Relaxed structures: P21/c Pd7Se2(100) on Fm-3m Pt(111)

1 cell of Pd7Se2(100) on 8 of Pt(111), with [010] along [10-1]; the film is strained by +3.8% and +1.9% in the plane and −4.1% along its normal. The learned potential PET-MAD placed the film on the substrate, for up to three pairs of terminations. DFT then relaxed up to 6 Å on each side of the interface, with the rest of the substrate held and the rest of the film rigid, and the same atoms of each slab alone.

The interface (42 Pd, 48 Pt and 12 Se atoms), relaxed in r2SCAN+rVV10:
102
Lattice="5.5655 0 0 0 9.6397 0 0 0 43.2" pbc="T T F"
Pt 1.393 0.808 7.617
Pt 4.176 0.808 7.617
Pt 0.002 3.218 7.617
Pt 2.785 3.218 7.617
Pt 1.393 5.628 7.617
Pt 4.176 5.628 7.617
Pt 0.002 8.038 7.617
Pt 2.785 8.038 7.617
Pt 0.001 1.607 9.908
Pt 2.784 1.607 9.908
Pt 1.392 4.017 9.908
Pt 4.175 4.017 9.908
Pt 0.001 6.427 9.908
Pt 2.784 6.427 9.908
Pt 1.392 8.837 9.908
Pt 4.175 8.837 9.908
Pt 0 0 12.16
Pt 2.783 0 12.16
Pt 1.391 2.41 12.16
Pt 4.174 2.41 12.16
Pt 0 4.82 12.16
Pt 2.783 4.82 12.16
Pt 1.391 7.23 12.16
Pt 4.174 7.23 12.16
Pt 1.389 0.812 14.405
Pt 4.175 0.815 14.406
Pt 2.775 3.225 14.39
Pt 5.556 3.221 14.407
Pt 1.393 5.635 14.406
Pt 4.18 5.633 14.406
Pt 0.012 8.041 14.408
Pt 2.793 8.045 14.391
Pt 2.802 1.654 16.643
Pt 1.368 4.051 16.65
Pt 2.772 6.476 16.644
Pt 0.022 1.612 16.671
Pt 4.168 4.049 16.664
Pt 5.551 6.434 16.675
Pt 1.405 8.87 16.665
Pt 4.204 8.87 16.652
Pt 2.804 0.084 18.887
Pt 1.474 2.452 18.913
Pt 4.262 2.456 18.916
Pt 2.776 4.9 18.882
Pt 1.317 7.277 18.917
Pt 4.106 7.274 18.92
Pt 0.063 0.03 19.048
Pt 5.517 4.849 19.051
Pd 4.132 0.868 21.125
Pd 1.467 5.684 21.12
Pd 3.361 3.677 21.159
Pd 2.276 8.467 21.155
Pd 0.471 3.046 21.258
Pd 5.144 7.862 21.261
Se 2.266 1.808 22.376
Se 3.356 6.588 22.373
Pd 0.506 0.249 22.966
Pd 5.141 5.069 22.994
Pd 4.342 2.42 23.547
Pd 1.3 7.247 23.552
Pd 2.321 4.453 23.717
Pd 3.322 9.271 23.707
Pd 1.858 1.754 24.936
Se 0.269 3.726 24.942
Pd 3.784 6.586 24.94
Se 5.369 8.559 24.936
Pd 4.76 1.09 25.933
Pd 0.882 5.904 25.933
Pd 3.666 3.888 26.236
Pd 1.981 8.7 26.236
Pd 1.027 3.22 27.244
Pd 4.62 8.037 27.246
Se 2.683 1.355 27.265
Se 2.958 6.175 27.266
Pd 0.548 0.568 28.332
Pd 5.098 5.392 28.332
Pd 4.214 2.663 28.747
Pd 1.432 7.483 28.753
Pd 2.312 4.755 29.161
Pd 3.33 9.58 29.16
Pd 1.833 2.109 30.25
Se 0.176 3.972 30.229
Pd 3.812 6.928 30.25
Se 5.466 8.794 30.232
Pd 4.765 1.409 31.244
Pd 0.874 6.225 31.242
Pd 3.628 4.207 31.537
Pd 2.016 9.019 31.536
Pd 0.967 3.481 32.539
Pd 4.674 8.301 32.539
Se 2.698 1.704 32.598
Se 2.939 6.525 32.6
Pd 0.542 0.759 33.625
Pd 5.104 5.578 33.626
Pd 4.275 2.912 34.111
Pd 1.362 7.732 34.115
Pd 3.32 0.245 34.415
Pd 2.319 5.061 34.411
Pd 1.776 2.519 35.193
Pd 3.867 7.343 35.185
Se 0.195 4.275 35.565
Se 5.443 9.102 35.565

The strained slab of P21/c Pd7Se2(100) alone (42 Pd and 12 Se atoms), relaxed in r2SCAN+rVV10:
54
Lattice="5.5655 0 0 0 9.6397 0 0 0 28" pbc="T T F"
Se 1.882 1.131 6.61
Se 3.763 5.955 6.609
Pd 3.307 3.503 7.082
Pd 2.341 8.322 7.083
Pd 4.17 0.881 7.213
Pd 1.477 5.701 7.214
Pd 0.69 2.938 7.695
Pd 4.959 7.758 7.694
Pd 0.762 0.287 8.698
Pd 4.884 5.108 8.696
Pd 4.187 2.409 9.433
Pd 1.458 7.229 9.435
Pd 2.295 4.497 9.566
Pd 3.354 9.315 9.566
Se 0.22 3.774 10.635
Se 5.428 8.596 10.639
Pd 1.771 1.789 10.693
Pd 3.876 6.61 10.693
Pd 4.762 1.095 11.69
Pd 0.883 5.91 11.689
Pd 3.668 3.894 11.993
Pd 1.983 8.705 11.993
Se 2.685 1.361 13.021
Pd 1.029 3.226 13
Se 2.959 6.181 13.023
Pd 4.622 8.042 13.002
Pd 0.55 0.574 14.088
Pd 5.1 5.397 14.089
Pd 4.215 2.669 14.503
Pd 1.434 7.489 14.51
Pd 2.314 4.761 14.918
Pd 3.332 9.585 14.916
Pd 1.835 2.115 16.006
Se 0.178 3.977 15.985
Pd 3.814 6.933 16.006
Se 5.468 8.8 15.988
Pd 4.767 1.415 17
Pd 0.876 6.231 16.998
Pd 3.63 4.213 17.293
Pd 2.018 9.024 17.293
Pd 0.968 3.487 18.295
Pd 4.676 8.307 18.295
Se 2.7 1.709 18.354
Se 2.941 6.53 18.356
Pd 0.544 0.764 19.381
Pd 5.106 5.584 19.382
Pd 4.277 2.917 19.867
Pd 1.364 7.738 19.872
Pd 3.322 0.251 20.172
Pd 2.321 5.067 20.168
Pd 1.778 2.525 20.949
Pd 3.869 7.349 20.941
Se 0.197 4.28 21.321
Se 5.445 9.107 21.321

The interface (42 Pd, 48 Pt and 12 Se atoms), relaxed in r2SCAN+rVV10:
102
Lattice="5.5655 0 0 0 9.6397 0 0 0 40.96" pbc="T T F"
Pt 1.393 0.808 6.582
Pt 4.176 0.808 6.582
Pt 0.002 3.218 6.582
Pt 2.785 3.218 6.582
Pt 1.393 5.628 6.582
Pt 4.176 5.628 6.582
Pt 0.002 8.038 6.582
Pt 2.785 8.038 6.582
Pt 0.001 1.607 8.873
Pt 2.784 1.607 8.873
Pt 1.392 4.017 8.873
Pt 4.175 4.017 8.873
Pt 0.001 6.427 8.873
Pt 2.784 6.427 8.873
Pt 1.392 8.837 8.873
Pt 4.175 8.837 8.873
Pt 0 0 11.125
Pt 2.783 0 11.125
Pt 1.391 2.41 11.125
Pt 4.174 2.41 11.125
Pt 0 4.82 11.125
Pt 2.783 4.82 11.125
Pt 1.391 7.23 11.125
Pt 4.174 7.23 11.125
Pt 1.4 0.806 13.37
Pt 4.176 0.81 13.37
Pt 0.001 3.219 13.357
Pt 2.789 3.204 13.377
Pt 1.394 5.629 13.371
Pt 4.169 5.626 13.372
Pt 0.003 8.038 13.356
Pt 2.781 8.024 13.376
Pt 0.007 1.606 15.627
Pt 1.401 4.01 15.597
Pt 4.188 4.003 15.623
Pt 0.002 6.426 15.63
Pt 1.387 8.822 15.62
Pt 4.174 8.828 15.595
Pt 2.801 1.62 15.67
Pt 2.774 6.439 15.673
Pt 0.01 0.013 17.851
Pt 1.432 2.342 17.942
Pt 2.84 4.738 17.88
Pt 0.004 4.835 17.856
Pt 4.149 7.163 17.947
Pt 2.74 9.557 17.874
Pt 4.138 2.35 18.049
Pt 1.443 7.169 18.053
Se 0.098 3.337 19.818
Se 5.492 8.168 19.822
Pd 3.964 0.435 20.124
Pd 1.613 5.256 20.13
Pd 2.433 2.656 20.666
Pd 3.157 7.474 20.67
Pd 1.355 0.021 21.234
Pd 4.235 4.842 21.211
Pd 5.119 2.138 21.848
Pd 0.461 6.962 21.85
Se 2.89 1.312 22.716
Pd 1.096 4.218 22.747
Se 2.695 6.12 22.709
Pd 4.477 9.039 22.747
Pd 3.638 3.588 23.773
Pd 1.945 8.394 23.78
Pd 0.88 1.559 24.125
Pd 4.7 6.38 24.126
Pd 3.78 0.905 25.069
Se 0.145 3.86 25.092
Pd 1.807 5.722 25.071
Se 5.436 8.68 25.09
Pd 2.285 3.077 26.158
Pd 3.301 7.893 26.157
Pd 1.401 0.348 26.572
Pd 4.185 5.168 26.579
Pd 5.065 2.44 26.987
Pd 0.518 7.265 26.985
Se 2.928 1.657 28.055
Pd 1 4.613 28.075
Se 2.653 6.479 28.057
Pd 4.586 9.434 28.075
Pd 3.635 3.954 29.085
Pd 1.947 8.779 29.086
Pd 0.853 1.938 29.389
Pd 4.734 6.749 29.389
Pd 3.813 1.241 30.371
Pd 1.773 6.057 30.372
Se 5.414 8.927 30.444
Se 0.164 4.106 30.451
Pd 2.227 3.38 31.515
Pd 3.365 8.203 31.521
Pd 1.444 0.643 31.668
Pd 4.135 5.462 31.674
Pd 0.776 7.583 32.345
Pd 4.803 2.758 32.355
Pd 4.997 0.11 33.401
Pd 0.611 4.935 33.373
Pd 1.363 2.22 33.892
Pd 4.227 7.034 33.899
Pd 2.34 9.222 34.048
Pd 3.253 4.398 34.055
Se 3.652 1.858 34.403
Se 1.931 6.691 34.395

The strained slab of P21/c Pd7Se2(100) alone (42 Pd and 12 Se atoms), relaxed in r2SCAN+rVV10:
54
Lattice="5.5655 0 0 0 9.6397 0 0 0 28" pbc="T T F"
Se 0.216 3.428 6.696
Se 5.369 8.243 6.693
Pd 3.842 0.398 7.053
Pd 1.746 5.218 7.054
Pd 2.354 2.675 7.824
Pd 3.233 7.495 7.824
Pd 4.257 4.775 8.114
Pd 1.328 9.593 8.107
Pd 5.154 2.099 8.619
Pd 0.433 6.919 8.619
Se 2.883 1.171 9.643
Se 2.701 5.996 9.647
Pd 0.985 4.248 9.688
Pd 4.605 9.068 9.687
Pd 3.649 3.471 10.658
Pd 1.938 8.297 10.659
Pd 0.87 1.522 11.025
Pd 4.719 6.336 11.027
Pd 3.782 0.835 11.988
Se 0.146 3.79 12.011
Pd 1.809 5.651 11.99
Se 5.438 8.609 12.009
Pd 2.287 3.006 13.077
Pd 3.302 7.822 13.076
Pd 1.402 0.278 13.491
Pd 4.187 5.097 13.498
Pd 5.066 2.369 13.906
Pd 0.519 7.194 13.904
Se 2.93 1.586 14.974
Pd 1.001 4.542 14.994
Se 2.655 6.409 14.976
Pd 4.587 9.363 14.994
Pd 3.636 3.883 16.004
Pd 1.949 8.709 16.005
Pd 0.855 1.867 16.308
Pd 4.735 6.679 16.308
Pd 3.815 1.17 17.29
Pd 1.774 5.987 17.291
Se 0.166 4.035 17.369
Se 5.416 8.857 17.363
Pd 2.228 3.309 18.434
Pd 3.367 8.132 18.44
Pd 1.445 0.572 18.587
Pd 4.136 5.392 18.593
Pd 4.804 2.687 19.273
Pd 0.777 7.513 19.264
Pd 4.999 0.04 20.32
Pd 0.613 4.865 20.291
Pd 1.365 2.149 20.811
Pd 4.229 6.964 20.818
Pd 3.254 4.327 20.974
Pd 2.342 9.152 20.968
Se 3.654 1.787 21.322
Se 1.932 6.62 21.314

The interface (42 Pd, 48 Pt and 12 Se atoms), relaxed in r2SCAN+rVV10:
102
Lattice="5.5655 0 0 0 9.6397 0 0 0 43.2" pbc="T T F"
Pt 1.393 0.808 7.541
Pt 4.176 0.808 7.541
Pt 0.002 3.218 7.541
Pt 2.785 3.218 7.541
Pt 1.393 5.628 7.541
Pt 4.176 5.628 7.541
Pt 0.002 8.038 7.541
Pt 2.785 8.038 7.541
Pt 0.001 1.607 9.832
Pt 2.784 1.607 9.832
Pt 1.392 4.017 9.832
Pt 4.175 4.017 9.832
Pt 0.001 6.427 9.832
Pt 2.784 6.427 9.832
Pt 1.392 8.837 9.832
Pt 4.175 8.837 9.832
Pt 0 0 12.084
Pt 2.783 0 12.084
Pt 1.391 2.41 12.084
Pt 4.174 2.41 12.084
Pt 0 4.82 12.084
Pt 2.783 4.82 12.084
Pt 1.391 7.23 12.084
Pt 4.174 7.23 12.084
Pt 1.39 0.824 14.343
Pt 4.175 0.826 14.313
Pt 0.002 3.229 14.328
Pt 2.78 3.231 14.326
Pt 1.395 5.643 14.343
Pt 4.175 5.646 14.313
Pt 2.782 8.049 14.328
Pt 0.005 8.05 14.326
Pt 0.013 1.659 16.597
Pt 2.784 1.655 16.59
Pt 1.374 4.039 16.591
Pt 4.155 4.063 16.553
Pt 0.003 6.474 16.59
Pt 2.774 6.479 16.598
Pt 1.413 8.858 16.591
Pt 4.197 8.883 16.553
Pt 0.027 0.048 18.81
Pt 2.875 0.015 18.811
Pt 5.48 4.835 18.812
Pt 2.762 4.868 18.811
Pt 4.2 2.422 18.886
Pt 4.155 7.242 18.886
Pt 1.403 2.469 18.995
Pt 1.387 7.29 18.995
Pd 1.572 0.421 21.046
Pd 3.971 4.061 21.045
Pd 1.219 5.241 21.046
Pd 4.384 8.882 21.045
Se 1.869 2.847 21.455
Se 0.92 7.667 21.455
Pd 3.817 1.594 22.461
Pd 4.538 6.413 22.46
Pd 0.153 3.658 23.104
Pd 2.636 8.477 23.105
Pd 0.831 0.975 23.514
Pd 1.96 5.794 23.515
Se 4.294 0.108 24.395
Se 4.062 4.929 24.397
Pd 2.531 2.968 24.486
Pd 0.258 7.785 24.486
Pd 5.03 2.343 25.512
Pd 3.325 7.164 25.514
Pd 2.24 0.346 25.772
Pd 0.554 5.158 25.773
Se 1.531 2.634 26.802
Pd 3.194 4.495 26.782
Se 1.257 7.454 26.801
Pd 5.167 9.319 26.78
Pd 3.672 1.85 27.869
Pd 4.687 6.666 27.868
Pd 0.006 3.941 28.289
Pd 2.787 8.761 28.283
Pd 0.886 1.213 28.697
Pd 1.904 6.038 28.696
Se 4.315 0.43 29.765
Pd 2.386 3.386 29.786
Se 4.04 5.253 29.768
Pd 0.407 8.207 29.786
Pd 5.021 2.727 30.796
Pd 3.334 7.553 30.796
Pd 2.211 0.724 31.047
Pd 0.583 5.534 31.049
Se 1.565 2.932 32.146
Pd 3.206 4.815 32.059
Se 1.22 7.748 32.143
Pd 5.15 9.636 32.057
Pd 3.655 2.091 33.224
Pd 4.7 6.915 33.225
Pd 5.546 4.259 33.465
Pd 2.802 9.077 33.458
Pd 0.867 1.492 33.968
Pd 1.918 6.311 33.969
Pd 2.218 3.739 34.904
Pd 0.569 8.564 34.909
Se 4.33 0.523 35.215
Se 4.019 5.347 35.215
Pd 4.747 2.931 35.683
Pd 3.6 7.756 35.681

The strained slab of P21/c Pd7Se2(100) alone (42 Pd and 12 Se atoms), relaxed in r2SCAN+rVV10:
54
Lattice="5.5655 0 0 0 9.6397 0 0 0 28" pbc="T T F"
Pd 2.035 0.13 6.6
Pd 0.746 4.946 6.6
Se 1.59 2.507 7.095
Se 1.192 7.325 7.094
Pd 3.334 4.146 7.354
Pd 5.017 8.967 7.355
Pd 3.713 1.584 8.293
Pd 4.636 6.404 8.292
Pd 0.026 3.616 8.805
Pd 2.756 8.434 8.802
Pd 0.903 0.956 9.059
Pd 1.881 5.774 9.057
Se 4.33 0.11 10.146
Se 4.019 4.933 10.149
Pd 2.394 3.079 10.2
Pd 0.391 7.896 10.2
Pd 5.021 2.315 11.204
Pd 3.329 7.138 11.205
Pd 2.237 0.364 11.489
Pd 0.552 5.176 11.489
Se 1.528 2.652 12.519
Pd 3.191 4.513 12.498
Se 1.254 7.471 12.517
Pd 5.164 9.337 12.496
Pd 3.669 1.868 13.585
Pd 4.684 6.684 13.584
Pd 0.003 3.959 14.006
Pd 2.785 8.779 13.999
Pd 0.883 1.231 14.414
Pd 1.901 6.056 14.412
Se 4.312 0.448 15.481
Pd 2.383 3.404 15.502
Se 4.037 5.271 15.484
Pd 0.404 8.225 15.502
Pd 5.018 2.745 16.512
Pd 3.331 7.571 16.512
Pd 2.208 0.742 16.763
Pd 0.58 5.552 16.765
Pd 5.147 0.014 17.774
Pd 3.204 4.833 17.776
Se 1.562 2.95 17.862
Se 1.217 7.766 17.859
Pd 3.652 2.109 18.94
Pd 4.697 6.933 18.941
Pd 5.543 4.277 19.181
Pd 2.799 9.095 19.174
Pd 0.864 1.51 19.684
Pd 1.916 6.329 19.685
Pd 2.215 3.757 20.621
Pd 0.567 8.582 20.626
Se 4.327 0.541 20.931
Se 4.016 5.365 20.932
Pd 4.744 2.949 21.399
Pd 3.598 7.774 21.398
